Relaxed structures from a DFT study of these cases:
- a Si dangling bond (backed by three Si, a centre of the Pb family) with added F near the interface of SiO2 on Si0.75Ge0.25(110) strained to Si
- a Si dangling bond (backed by three Si, a centre of the Pb family) near the interface of SiO2 on Si0.75Ge0.25(110) strained to Si

They can include metastable forms and reference structures, such as a clean host or a free molecule. Learned potentials proposed many of the starting structures, and made any amorphous part.

A periodic cell (FGe24H6O73Si128, net moment 1 μB), relaxed in r2SCAN:
232
Lattice="10.8886 0 0 0 11.5491 0 -0.1192 0.8476 31.2664" pbc="T T T"
Si 1.509 4.104 0.534
Si 1.491 0.326 0.599
Si 7.934 2.165 0.618
Si 7.97 6.08 0.62
Si 1.462 7.905 0.633
Si 2.865 6.043 0.664
Si 2.728 9.886 0.67
Si 6.634 0.22 0.839
Si 2.897 2.207 0.757
Si 6.683 4.138 0.823
Si 6.716 8.039 0.832
Si 8.078 9.94 0.793
Si 9.499 2.209 2.436
Si 0.024 4.125 2.443
Si 0.007 0.307 2.488
Si 9.497 6.029 2.451
Ge 0.019 7.954 2.551
Si 9.541 9.929 2.608
Si 4.028 6.055 2.697
Si 3.99 9.909 2.655
Si 5.348 0.251 2.767
Si 4.041 2.185 2.773
Ge 5.398 4.124 2.793
Ge 5.399 7.997 2.783
Si 8.162 2.2 4.44
Si 1.241 0.277 4.522
Si 1.288 4.164 4.476
Si 8.195 6.04 4.475
Si 6.786 0.302 4.6
Ge 2.619 2.2 4.637
Si 6.848 4.132 4.642
Si 2.672 6.05 4.59
Si 1.295 7.948 4.589
Ge 2.649 9.9 4.595
Ge 8.183 9.909 4.588
Si 6.821 7.953 4.666
Si 9.494 6.08 6.44
Si 10.846 0.251 6.485
Ge 9.455 2.176 6.462
Ge -0.014 4.139 6.483
Si 5.475 4.143 6.548
Si 4.078 6.045 6.496
Si 10.852 7.968 6.523
Si 4.088 9.925 6.51
Si 5.476 0.266 6.55
Ge 4.075 2.214 6.587
Si 5.434 7.975 6.57
Si 9.513 9.896 6.562
Ge 1.33 0.304 8.443
Ge 8.14 6.039 8.407
Si 1.323 8.027 8.439
Si 2.73 9.925 8.413
Si 6.765 0.266 8.513
Si 2.712 2.226 8.538
Si 8.128 2.171 8.462
Si 1.342 4.123 8.472
Si 6.776 4.093 8.49
Ge 2.724 6.056 8.466
Si 6.784 8.008 8.509
Si 8.157 9.908 8.485
Si 9.493 2.19 10.392
Si -0.003 4.085 10.409
Si 4.109 6.072 10.434
Ge 9.541 6.073 10.4
Si 0.015 8.022 10.434
Si 9.505 9.908 10.418
Ge 5.338 11.675 10.447
Si -0.021 11.813 10.439
Si 4.035 2.151 10.467
Ge 5.417 4.081 10.457
Si 5.525 7.95 10.48
F 2.812 8.193 10.452
Si 3.897 9.673 10.466
Si 8.134 2.174 12.326
Si 2.691 2.187 12.394
Si 1.326 4.106 12.36
Si 6.782 4.085 12.414
Ge 8.15 6.032 12.399
Ge 2.686 6.058 12.367
Ge 8.172 9.911 12.404
Si 1.336 11.83 12.385
Si 6.75 11.835 12.379
Si 1.298 8.039 12.451
Si 6.78 7.993 12.454
Si 2.703 9.939 12.506
Si 4.057 2.172 14.314
Ge 9.508 2.22 14.268
Si 0.013 4.14 14.308
Si 5.432 4.067 14.342
Ge 4.1 6.063 14.348
Si 9.527 6.051 14.335
Si 5.436 11.831 14.336
Si -0.039 7.967 14.383
Si 5.428 8.032 14.399
Si 4.041 9.939 14.441
Si 9.487 9.87 14.397
Ge 0.011 11.787 14.371
Si 1.458 4.098 16.168
Ge 8.072 6.046 16.219
Si 2.782 2.167 16.277
Ge 8.204 2.197 16.294
Si 6.732 4.088 16.288
Si 2.73 6.033 16.283
Si 8.078 9.911 16.279
Si 6.759 11.836 16.274
Ge 1.302 7.972 16.388
Si 6.692 8.019 16.396
Si 2.712 9.921 16.415
Si 1.355 11.851 16.353
Si 0.192 4.195 18.088
Si 9.516 5.94 18.075
Si 4.108 2.178 18.235
Si 9.671 2.326 18.202
Si 4.031 5.994 18.224
Si 9.412 9.968 18.188
Si 5.453 11.799 18.229
Si 5.435 4.107 18.259
Si 10.666 7.972 18.277
Si -0.03 11.809 18.281
Si 5.294 7.945 18.375
Si 4.005 9.973 18.409
H 3.178 2.16 19.405
O 8.628 2.751 19.41
O 8.601 5.503 19.383
O 1.05 4.345 19.505
O 6.442 11.743 19.548
O 6.383 4.106 19.617
O 3.099 6.008 19.582
O 8.527 10.102 19.579
O 0.865 11.577 19.645
O 6.114 7.677 19.803
O 3.143 10.269 19.796
Si 7.962 4.127 19.958
Si 1.913 5.347 20.449
Si 7.428 10.867 20.478
Si 0.277 7.927 20.559
Si 1.782 10.647 20.607
O 1.006 6.548 21.04
O 1.084 9.254 21.032
H 9.845 7.969 21.215
Si 6.114 8.196 21.33
O 6.644 9.726 21.318
O 8.267 4.128 21.519
O 8.096 11.898 21.526
O 2.518 4.515 21.683
O 4.631 8.219 21.998
O 1.979 11.47 21.972
O 6.994 7.22 22.3
O 3.129 2.109 22.606
O 4.975 3.999 22.592
Si 3.38 3.7 22.75
Si 7.718 0.845 23.018
O 6.626 2.026 23.02
Si 8.741 4.609 22.965
O 9.198 6.171 23.025
Si 2.11 0.99 23.173
O 9.992 3.732 23.461
Si 8.109 7.285 23.49
O 0.735 1.705 23.645
Si 6.104 3.427 23.62
Si 4.45 8.343 23.604
O 8.425 8.879 23.664
O 9.056 1.285 23.78
O 7.032 11.179 23.8
O 7.392 4.382 23.856
O 3.206 9.283 23.979
Si 10.235 2.301 24.183
O 4.133 6.868 24.216
O 5.824 8.937 24.243
O 2.951 4.072 24.277
Si 7.233 9.721 24.417
O 2.701 11.783 24.483
H 0.366 9.223 24.809
O 0.787 10.085 24.824
Si 2.386 10.268 24.972
O 5.355 3.279 25.059
O 7.826 6.861 25.05
Si 3.907 3.811 25.568
Si 3.623 6.706 25.75
O 10.146 2.543 25.791
O 2.018 6.968 25.843
O 7.589 9.924 25.982
O 10.3 7.167 26.104
O 9.086 4.893 26.329
O 4.015 5.245 26.324
Si 8.821 6.487 26.276
H 6.684 0.719 26.487
O 3.264 2.695 26.524
O 2.855 10.016 26.508
O 4.384 7.855 26.581
Si 9.47 3.448 26.949
Si 0.813 7.04 26.915
Si 6.766 10.901 26.998
O 5.297 10.297 27.186
Si 4.07 9.281 27.281
O 8.128 2.808 27.605
O 8.155 7.05 27.633
O 1.371 1.316 27.78
Si 2.648 2.287 27.946
O 0.881 5.759 27.871
O 1.011 8.309 27.882
O 10.472 3.592 28.217
O 7.47 10.887 28.454
O 9.86 12.038 28.534
O 2.173 3.632 28.721
O 9.679 9.436 28.698
O 3.735 1.487 28.845
Si 0.792 4.47 28.819
O 3.852 8.891 28.842
O 7.377 4.961 28.908
Si 0.533 12.133 28.947
Si 7.451 3.362 28.971
Si 7.433 6.559 28.984
Si 0.354 9.19 29.046
O 5.928 2.845 29.057
O 5.929 7.162 29.071
O 1.107 10.625 29.118
Si 8.932 10.822 29.086
Si 4.769 7.996 29.84
Si 4.804 2.069 29.907
O 8.306 2.918 30.29
O 8.325 6.983 30.283
O 0.653 1.343 30.377
O 0.548 4.884 30.364
O 0.475 8.517 30.509
O 3.789 6.981 30.64
O 8.874 10.915 30.694
O 5.524 0.91 30.772
H 3.544 10.754 30.789
O 4.007 3.06 30.909
O 5.511 9.009 30.857
H 5.592 5.033 30.97

A periodic cell (FGe24H6O73Si128, charge -1), relaxed in r2SCAN:
232
Lattice="10.8886 0 0 0 11.5491 0 -0.1192 0.8476 31.2664" pbc="T T T"
Si 1.511 4.1 0.544
Si 1.493 0.323 0.611
Si 7.936 2.163 0.626
Si 7.968 6.077 0.627
Si 1.466 7.902 0.636
Si 2.866 6.04 0.673
Si 2.731 9.884 0.688
Si 6.634 0.217 0.843
Si 2.899 2.204 0.767
Si 6.683 4.134 0.829
Si 6.715 8.036 0.838
Si 8.077 9.937 0.802
Si 9.501 2.204 2.443
Si 0.022 4.123 2.448
Si 0.008 0.304 2.495
Si 9.498 6.026 2.454
Ge 0.017 7.954 2.544
Si 9.54 9.927 2.615
Si 4.03 6.049 2.704
Si 3.99 9.907 2.677
Si 5.351 0.249 2.771
Si 4.042 2.18 2.781
Ge 5.399 4.12 2.8
Ge 5.397 7.997 2.787
Si 1.236 0.27 4.534
Si 8.169 2.195 4.452
Si 1.281 4.159 4.485
Si 8.2 6.037 4.482
Si 6.793 0.295 4.604
Ge 2.61 2.2 4.641
Si 6.858 4.124 4.643
Si 2.665 6.046 4.592
Si 1.298 7.946 4.579
Ge 2.648 9.903 4.62
Ge 8.188 9.903 4.602
Si 6.829 7.942 4.664
Si 10.85 0.249 6.503
Si 5.457 0.272 6.538
Ge 9.462 2.171 6.475
Si 5.48 4.146 6.545
Ge -0.022 4.15 6.493
Si 4.087 6.034 6.488
Si 9.482 6.079 6.46
Si 10.854 7.962 6.505
Si 4.096 9.909 6.539
Ge 4.074 2.218 6.586
Si 5.431 7.969 6.556
Si 9.514 9.886 6.583
Si 1.348 7.948 8.393
Ge 1.341 0.262 8.462
Si 6.777 0.281 8.475
Si 2.692 2.213 8.525
Si 8.118 2.203 8.467
Si 1.327 4.097 8.487
Si 6.776 4.119 8.491
Ge 2.723 6.021 8.45
Ge 8.15 6.067 8.452
Si 6.742 7.99 8.512
Si 2.749 9.853 8.464
Si 8.106 9.902 8.481
Si 10.815 0.293 10.437
Si 9.487 2.225 10.391
Si 10.848 4.138 10.409
Si 4.065 6.088 10.43
Ge 9.629 6.195 10.4
Si 0.15 8.22 10.431
F 1.245 9.699 10.436
Si 9.426 9.931 10.413
Ge 5.406 11.81 10.445
Si 4.005 2.196 10.466
Ge 5.409 4.125 10.459
Si 5.435 7.983 10.477
Si 4.045 9.855 10.467
Si 8.127 2.204 12.32
Si 1.311 4.091 12.344
Si 2.671 2.181 12.402
Si 6.784 4.11 12.415
Ge 2.68 6.039 12.375
Ge 8.159 6.058 12.356
Si 6.739 7.976 12.445
Ge 8.124 9.901 12.402
Si 1.341 11.801 12.366
Si 6.764 11.849 12.415
Si 1.316 7.974 12.493
Si 2.717 9.881 12.454
Si 4.053 2.179 14.314
Ge 9.516 2.217 14.256
Si 5.434 4.072 14.343
Si 0.006 4.151 14.298
Ge 4.105 6.058 14.349
Si 9.513 6.053 14.316
Si 5.419 11.838 14.345
Si -0.038 7.959 14.403
Si 5.424 8.03 14.406
Si 4.045 9.929 14.411
Si 9.488 9.86 14.373
Ge 0.014 11.783 14.353
Si 1.447 4.099 16.164
Ge 8.079 6.045 16.217
Si 2.769 2.169 16.27
Ge 8.21 2.195 16.285
Si 6.739 4.084 16.286
Si 2.725 6.031 16.279
Si 8.084 9.907 16.264
Si 1.348 11.846 16.346
Si 6.764 11.832 16.269
Ge 1.305 7.971 16.399
Si 6.699 8.013 16.393
Si 2.712 9.923 16.392
Si 0.188 4.194 18.085
Si 9.515 5.937 18.076
Si 4.104 2.178 18.222
Si 9.67 2.324 18.195
Si 5.436 4.104 18.25
Si 4.033 5.991 18.215
Si 9.409 9.969 18.178
Si 5.452 11.799 18.22
Si 10.662 7.973 18.282
Si -0.032 11.808 18.275
Si 5.293 7.946 18.364
Si 4.003 9.973 18.389
H 3.186 2.161 19.402
O 8.628 2.746 19.41
O 8.598 5.501 19.387
O 1.051 4.342 19.506
O 6.379 4.099 19.616
O 3.104 6.006 19.58
O 8.515 10.104 19.569
O 0.855 11.575 19.65
O 6.423 11.744 19.557
O 6.107 7.678 19.802
O 3.138 10.269 19.781
Si 7.958 4.122 19.95
Si 1.914 5.348 20.441
Si 7.42 10.866 20.47
Si 0.278 7.928 20.558
Si 1.782 10.644 20.596
O 1.01 6.548 21.039
O 1.09 9.252 21.037
H 9.855 7.971 21.233
Si 6.11 8.197 21.325
O 6.647 9.724 21.323
O 8.256 4.121 21.517
O 8.092 11.894 21.524
O 2.518 4.519 21.681
O 4.629 8.222 22
O 1.985 11.468 21.966
O 6.986 7.218 22.301
O 3.127 2.11 22.606
O 4.974 3.998 22.592
Si 3.378 3.702 22.745
Si 7.715 0.84 23.014
O 6.619 2.019 23.022
Si 8.737 4.603 22.958
O 9.192 6.165 23.023
Si 2.109 0.987 23.166
O 9.99 3.728 23.455
Si 8.104 7.28 23.487
O 0.732 1.699 23.642
Si 6.102 3.422 23.618
Si 4.45 8.342 23.605
O 8.424 8.873 23.664
O 9.052 1.284 23.777
O 7.033 11.175 23.802
O 7.392 4.374 23.857
O 3.205 9.28 23.984
Si 10.232 2.298 24.18
O 4.131 6.866 24.215
O 5.822 8.935 24.248
O 2.949 4.072 24.274
Si 7.234 9.717 24.417
O 2.702 11.783 24.479
H 0.371 9.223 24.814
O 0.79 10.085 24.831
O 7.823 6.857 25.049
Si 2.39 10.271 24.974
O 5.352 3.276 25.058
Si 3.904 3.808 25.566
Si 3.618 6.702 25.748
O 10.142 2.543 25.787
O 2.012 6.958 25.838
O 7.595 9.919 25.981
O 10.295 7.165 26.102
O 9.085 4.891 26.328
O 4.014 5.242 26.322
Si 8.816 6.485 26.277
O 3.261 2.691 26.519
O 2.863 10.024 26.509
H 6.685 12.259 26.488
O 4.375 7.852 26.579
Si 0.809 7.04 26.914
Si 9.47 3.446 26.951
Si 6.773 10.893 27.001
O 5.307 10.283 27.189
Si 4.071 9.278 27.286
O 8.129 2.805 27.608
O 8.151 7.05 27.632
O 1.37 1.321 27.781
Si 2.648 2.289 27.946
O 0.873 5.766 27.878
O 1.015 8.317 27.866
O 10.476 3.593 28.213
O 7.479 10.883 28.454
O 9.864 12.038 28.541
O 2.176 3.641 28.71
O 9.688 9.436 28.697
O 3.737 1.49 28.84
Si 0.793 4.473 28.823
O 3.851 8.886 28.843
O 7.378 4.959 28.898
Si 7.45 3.36 28.975
Si 7.429 6.557 28.986
Si 0.364 9.191 29.043
Si 0.538 12.135 28.953
O 5.926 2.846 29.053
O 5.923 7.157 29.065
O 1.116 10.626 29.108
Si 8.939 10.819 29.094
Si 4.769 7.992 29.846
Si 4.804 2.071 29.91
O 8.305 2.918 30.29
O 8.32 6.981 30.283
O 0.663 1.342 30.38
O 0.551 4.879 30.367
O 0.493 8.512 30.498
O 3.789 6.978 30.643
O 8.876 10.906 30.699
O 5.528 0.911 30.768
H 3.549 10.754 30.808
O 4.001 3.059 30.905
O 5.519 9.007 30.851
H 5.599 5.029 30.969

A periodic cell (FGe24H6O73Si128, net moment 1 μB), relaxed in r2SCAN:
232
Lattice="10.8886 0 0 0 11.5491 0 -0.1192 0.8476 31.2664" pbc="T T T"
Si 1.511 4.099 0.534
Si 1.494 0.323 0.601
Si 7.935 2.16 0.618
Si 7.968 6.076 0.62
Si 1.466 7.901 0.627
Si 2.867 6.038 0.665
Si 2.731 9.883 0.678
Si 6.633 0.216 0.837
Si 2.9 2.203 0.758
Si 6.683 4.134 0.822
Si 6.714 8.036 0.831
Si 8.077 9.936 0.794
Si 9.501 2.203 2.436
Si 0.023 4.12 2.44
Si 9.498 6.025 2.448
Si 0.009 0.301 2.489
Ge 0.017 7.952 2.537
Si 9.54 9.926 2.608
Si 4.031 6.049 2.698
Si 3.988 9.907 2.669
Si 5.35 0.246 2.767
Si 4.041 2.18 2.776
Ge 5.401 4.117 2.794
Ge 5.399 7.994 2.783
Si 8.17 2.191 4.443
Si 1.235 0.27 4.527
Si 1.28 4.161 4.476
Si 8.201 6.034 4.473
Si 6.791 0.295 4.599
Ge 2.611 2.197 4.636
Si 6.857 4.124 4.639
Si 2.666 6.044 4.585
Si 1.296 7.947 4.57
Ge 2.651 9.899 4.614
Ge 8.191 9.9 4.595
Si 6.828 7.943 4.66
Si 10.853 0.241 6.498
Si 5.46 0.267 6.535
Ge 9.46 2.173 6.469
Ge -0.019 4.144 6.486
Si 5.48 4.141 6.54
Si 4.083 6.036 6.483
Si 9.478 6.08 6.453
Si 10.856 7.956 6.498
Si 4.094 9.91 6.535
Ge 4.071 2.218 6.582
Si 5.434 7.963 6.553
Si 9.511 9.887 6.579
Ge 2.727 6.016 8.447
Ge 8.155 6.059 8.448
Si 1.343 7.95 8.39
Ge 1.334 0.266 8.462
Si 6.774 0.285 8.475
Si 2.694 2.207 8.524
Si 8.122 2.198 8.463
Si 1.322 4.102 8.483
Si 6.773 4.121 8.486
Si 6.739 7.994 8.512
Si 2.75 9.847 8.46
Si 8.11 9.896 8.481
Si 10.815 0.292 10.44
Si 9.481 2.23 10.391
Si -0.038 4.132 10.408
Si 4.06 6.09 10.43
Ge 9.624 6.203 10.401
Si 0.157 8.215 10.434
F 1.241 9.689 10.437
Si 9.42 9.937 10.417
Ge 5.408 11.802 10.447
Si 4.001 2.2 10.467
Ge 5.413 4.118 10.458
Si 5.436 7.977 10.478
Si 4.035 9.86 10.47
Si 8.128 2.202 12.323
Si 1.307 4.096 12.346
Si 2.672 2.177 12.406
Si 6.779 4.114 12.42
Ge 2.684 6.033 12.377
Ge 8.161 6.054 12.356
Si 6.734 7.98 12.449
Ge 8.125 9.898 12.406
Si 1.336 11.805 12.37
Si 6.759 11.855 12.419
Si 1.313 7.976 12.501
Si 2.718 9.876 12.464
Si 4.05 2.182 14.319
Ge 9.512 2.22 14.261
Si 0.006 4.149 14.302
Si 5.433 4.069 14.35
Si 9.508 6.055 14.32
Ge 4.102 6.061 14.356
Si -0.037 7.956 14.41
Si 5.426 8.027 14.413
Si 4.043 9.93 14.42
Si 9.485 9.863 14.38
Ge 0.015 11.781 14.361
Si 5.42 11.836 14.352
Si 1.445 4.101 16.168
Ge 8.076 6.044 16.22
Si 2.769 2.169 16.277
Ge 8.21 2.195 16.29
Si 6.736 4.086 16.292
Si 2.723 6.031 16.284
Si 8.083 9.906 16.27
Si 6.764 11.834 16.274
Ge 1.301 7.974 16.409
Si 6.698 8.014 16.401
Si 2.712 9.922 16.399
Si 1.347 11.848 16.352
Si 0.188 4.196 18.093
Si 9.514 5.939 18.08
Si 4.103 2.177 18.23
Si 9.669 2.325 18.203
Si 4.03 5.993 18.222
Si 9.408 9.969 18.186
Si 5.452 11.8 18.227
Si 5.433 4.105 18.26
Si 10.66 7.973 18.291
Si -0.032 11.808 18.282
Si 5.293 7.945 18.373
Si 4.004 9.974 18.397
H 3.179 2.156 19.405
O 8.62 2.748 19.406
O 8.591 5.502 19.382
O 1.052 4.343 19.507
O 6.376 4.101 19.622
O 3.096 6.012 19.579
O 8.515 10.105 19.572
O 0.859 11.575 19.648
O 6.431 11.746 19.554
O 6.109 7.679 19.803
O 3.138 10.269 19.782
Si 7.956 4.123 19.958
Si 1.913 5.348 20.449
Si 7.422 10.868 20.477
Si 0.277 7.929 20.57
Si 1.784 10.646 20.604
O 1.005 6.546 21.042
O 1.091 9.253 21.036
H 9.849 7.975 21.233
Si 6.111 8.197 21.33
O 6.643 9.726 21.32
O 8.267 4.123 21.519
O 8.095 11.898 21.524
O 2.523 4.519 21.681
O 4.628 8.221 21.999
O 1.988 11.471 21.967
O 6.99 7.219 22.299
O 3.131 2.111 22.603
O 4.978 4 22.592
Si 3.383 3.702 22.749
Si 7.718 0.843 23.017
O 6.625 2.024 23.02
Si 8.742 4.606 22.963
O 9.195 6.169 23.022
Si 2.114 0.99 23.17
O 9.995 3.731 23.458
Si 8.107 7.283 23.488
O 0.737 1.703 23.641
Si 6.106 3.425 23.62
Si 4.449 8.343 23.606
O 8.424 8.876 23.664
O 9.058 1.285 23.777
O 7.034 11.178 23.801
O 7.395 4.378 23.856
O 3.204 9.282 23.983
Si 10.237 2.3 24.18
O 4.133 6.867 24.215
O 5.823 8.937 24.244
O 2.953 4.072 24.276
Si 7.234 9.72 24.417
O 2.707 11.785 24.48
H 0.366 9.232 24.82
O 0.789 10.093 24.826
O 7.824 6.859 25.049
Si 2.389 10.273 24.973
O 5.356 3.277 25.059
Si 3.909 3.81 25.568
Si 3.621 6.703 25.748
O 10.148 2.542 25.788
O 2.016 6.958 25.839
O 7.592 9.921 25.982
O 10.298 7.166 26.102
O 9.086 4.891 26.327
O 4.018 5.243 26.324
Si 8.819 6.485 26.275
O 3.265 2.693 26.522
O 2.859 10.023 26.509
H 6.684 12.264 26.491
O 4.377 7.854 26.581
Si 9.472 3.446 26.947
Si 0.812 7.039 26.912
Si 6.769 10.896 27
O 5.302 10.288 27.191
Si 4.069 9.28 27.283
O 8.13 2.806 27.605
O 8.154 7.048 27.631
O 1.371 1.319 27.78
Si 2.648 2.288 27.945
O 0.877 5.765 27.878
O 1.016 8.315 27.868
O 10.474 3.592 28.215
O 7.474 10.882 28.456
O 9.862 12.037 28.538
O 2.175 3.636 28.717
O 9.685 9.434 28.698
O 3.734 1.488 28.844
Si 0.793 4.471 28.819
O 3.849 8.888 28.843
O 7.378 4.958 28.908
Si 0.536 12.133 28.948
Si 7.452 3.359 28.97
Si 7.432 6.557 28.982
Si 0.362 9.19 29.039
O 5.93 2.842 29.055
O 5.927 7.158 29.068
O 1.113 10.625 29.115
Si 8.936 10.818 29.088
Si 4.768 7.993 29.839
Si 4.805 2.068 29.906
O 8.307 2.915 30.289
O 8.322 6.983 30.282
O 0.658 1.341 30.378
O 0.549 4.879 30.366
O 0.489 8.509 30.498
O 3.791 6.976 30.641
O 8.877 10.908 30.697
O 5.524 0.907 30.77
H 3.555 10.753 30.804
O 4.008 3.057 30.909
O 5.513 9.006 30.854
H 5.592 5.029 30.97

A periodic cell (FGe24H6O73Si128, charge -1), relaxed in r2SCAN:
232
Lattice="10.8886 0 0 0 11.5491 0 -0.1192 0.8476 31.2664" pbc="T T T"
Si 1.507 4.106 0.543
Si 1.488 0.329 0.609
Si 7.934 2.168 0.625
Si 7.969 6.081 0.627
Si 1.46 7.907 0.641
Si 2.862 6.046 0.67
Si 2.726 9.889 0.678
Si 6.634 0.221 0.843
Si 2.895 2.209 0.765
Si 6.681 4.14 0.829
Si 6.715 8.04 0.838
Si 8.077 9.941 0.801
Si 9.497 2.21 2.443
Si 0.004 0.31 2.496
Si 0.021 4.127 2.451
Si 9.495 6.03 2.457
Ge 0.016 7.957 2.557
Si 9.539 9.93 2.615
Si 4.026 6.055 2.701
Si 3.989 9.91 2.662
Si 5.347 0.253 2.769
Si 4.041 2.184 2.777
Ge 5.395 4.127 2.799
Ge 5.397 8 2.786
Si 8.159 2.204 4.449
Si 1.241 0.276 4.529
Si 1.289 4.162 4.484
Si 8.192 6.043 4.483
Si 6.785 0.302 4.604
Ge 2.618 2.203 4.641
Si 6.848 4.131 4.646
Si 2.669 6.052 4.595
Si 1.295 7.947 4.596
Ge 2.646 9.904 4.6
Ge 8.18 9.913 4.596
Si 6.821 7.952 4.67
Si 9.496 6.078 6.446
Si 10.843 0.257 6.49
Ge 9.455 2.174 6.468
Ge -0.018 4.145 6.488
Si 4.08 6.043 6.5
Si 10.849 7.973 6.528
Si 4.089 9.922 6.514
Si 5.471 0.27 6.553
Ge 4.076 2.212 6.592
Si 5.472 4.146 6.551
Si 5.43 7.979 6.571
Si 9.515 9.895 6.567
Ge 1.337 0.299 8.445
Ge 8.133 6.046 8.409
Si 1.326 8.022 8.442
Si 2.729 9.928 8.416
Si 6.767 0.261 8.513
Si 2.707 2.233 8.54
Si 8.12 2.175 8.464
Si 1.345 4.118 8.475
Si 6.777 4.09 8.494
Ge 2.719 6.061 8.467
Si 6.785 8.003 8.508
Si 8.15 9.914 8.485
Si 9.495 2.187 10.392
Si -0.008 4.092 10.409
Si 4.11 6.071 10.433
Ge 9.541 6.068 10.399
Si 0.006 8.028 10.43
Si 9.505 9.904 10.413
Ge 5.331 11.686 10.445
Si -0.026 11.818 10.435
Si 4.039 2.149 10.465
Ge 5.409 4.091 10.456
Si 5.517 7.96 10.477
F 2.804 8.184 10.452
Si 3.908 9.67 10.463
Si 8.129 2.177 12.322
Si 2.686 2.193 12.388
Si 1.327 4.104 12.358
Si 6.784 4.081 12.408
Ge 8.146 6.036 12.398
Ge 2.679 6.063 12.363
Si 1.299 8.037 12.44
Si 6.782 7.988 12.448
Ge 8.167 9.914 12.398
Si 1.34 11.827 12.379
Si 6.752 11.829 12.374
Si 2.701 9.942 12.495
Si 4.057 2.171 14.307
Ge 9.509 2.217 14.263
Si 0.01 4.142 14.304
Si 5.429 4.07 14.335
Si 9.529 6.049 14.329
Ge 4.101 6.061 14.341
Si 5.433 11.834 14.328
Si -0.042 7.971 14.374
Si 5.424 8.035 14.391
Si 4.04 9.937 14.432
Si 9.489 9.867 14.388
Ge 0.009 11.789 14.361
Si 1.458 4.097 16.163
Ge 8.072 6.048 16.214
Si 2.78 2.167 16.269
Ge 8.202 2.198 16.288
Si 6.733 4.088 16.28
Si 2.73 6.035 16.277
Si 8.077 9.913 16.27
Si 6.757 11.835 16.268
Si 1.354 11.85 16.346
Ge 1.303 7.971 16.376
Si 6.691 8.02 16.388
Si 2.71 9.922 16.407
Si 0.19 4.196 18.079
Si 9.515 5.94 18.069
Si 4.107 2.179 18.226
Si 9.669 2.326 18.193
Si 5.436 4.108 18.247
Si 4.032 5.993 18.216
Si 9.411 9.97 18.178
Si 5.45 11.799 18.221
Si 10.666 7.974 18.267
Si -0.031 11.812 18.271
Si 5.293 7.947 18.365
Si 4.002 9.974 18.4
H 3.183 2.166 19.401
O 8.635 2.75 19.413
O 8.608 5.504 19.387
O 1.046 4.346 19.503
O 6.385 4.106 19.61
O 3.106 6.003 19.583
O 8.528 10.105 19.576
O 0.86 11.58 19.643
O 6.434 11.742 19.55
O 6.112 7.678 19.8
O 3.14 10.269 19.794
Si 7.963 4.126 19.949
Si 1.911 5.349 20.44
Si 0.275 7.929 20.546
Si 7.426 10.866 20.47
Si 1.777 10.647 20.597
O 1.008 6.553 21.034
O 1.078 9.256 21.03
H 9.846 7.966 21.211
Si 6.113 8.197 21.323
O 6.649 9.725 21.32
O 8.253 4.127 21.517
O 8.091 11.897 21.525
O 2.509 4.519 21.683
O 4.631 8.221 21.998
O 1.974 11.469 21.968
O 6.989 7.22 22.3
O 3.12 2.111 22.606
O 4.968 3.999 22.591
Si 3.371 3.703 22.745
Si 7.711 0.843 23.014
O 6.617 2.023 23.021
Si 8.733 4.606 22.959
O 9.193 6.167 23.024
Si 2.102 0.988 23.168
O 9.984 3.729 23.457
Si 8.106 7.284 23.487
O 0.726 1.701 23.645
Si 6.097 3.426 23.617
Si 4.45 8.343 23.603
O 8.424 8.877 23.663
O 9.047 1.285 23.782
O 7.027 11.177 23.8
O 7.386 4.38 23.855
O 3.208 9.285 23.98
Si 10.226 2.3 24.182
O 4.128 6.869 24.215
O 5.823 8.934 24.246
O 2.945 4.073 24.275
Si 7.233 9.719 24.415
O 2.696 11.785 24.479
H 0.369 9.218 24.813
O 0.787 10.081 24.824
O 7.824 6.862 25.049
Si 2.387 10.27 24.971
O 5.348 3.279 25.057
Si 3.901 3.811 25.566
Si 3.617 6.707 25.748
O 10.139 2.546 25.789
O 2.013 6.967 25.843
O 7.594 9.923 25.978
O 10.296 7.17 26.106
O 9.084 4.895 26.329
O 4.011 5.245 26.321
Si 8.816 6.49 26.279
H 6.688 0.717 26.484
O 3.258 2.694 26.521
O 2.857 10.02 26.507
O 4.378 7.856 26.579
Si 0.809 7.043 26.918
Si 9.466 3.45 26.952
Si 6.77 10.899 26.996
O 5.301 10.294 27.177
Si 4.071 9.282 27.282
O 8.125 2.81 27.608
O 8.15 7.054 27.632
O 1.368 1.32 27.782
Si 2.646 2.289 27.947
O 0.875 5.762 27.873
O 1.011 8.313 27.88
O 10.472 3.594 28.216
O 7.472 10.885 28.451
O 9.859 12.04 28.537
O 2.172 3.639 28.714
O 9.681 9.439 28.695
O 3.735 1.49 28.841
Si 0.79 4.473 28.824
O 3.854 8.896 28.841
O 7.373 4.964 28.898
Si 7.446 3.365 28.975
Si 7.428 6.562 28.987
Si 0.356 9.193 29.049
Si 0.533 12.137 28.952
O 5.923 2.85 29.054
O 5.923 7.164 29.067
O 1.108 10.628 29.111
Si 8.932 10.822 29.091
Si 4.768 7.999 29.846
Si 4.801 2.073 29.911
O 8.302 2.924 30.29
O 8.321 6.984 30.283
O 0.655 1.346 30.379
O 0.548 4.885 30.366
O 0.476 8.52 30.508
O 3.783 6.986 30.639
O 8.872 10.912 30.696
O 5.526 0.915 30.77
H 3.535 10.756 30.791
O 3.998 3.062 30.905
O 5.515 9.012 30.855
H 5.597 5.035 30.97
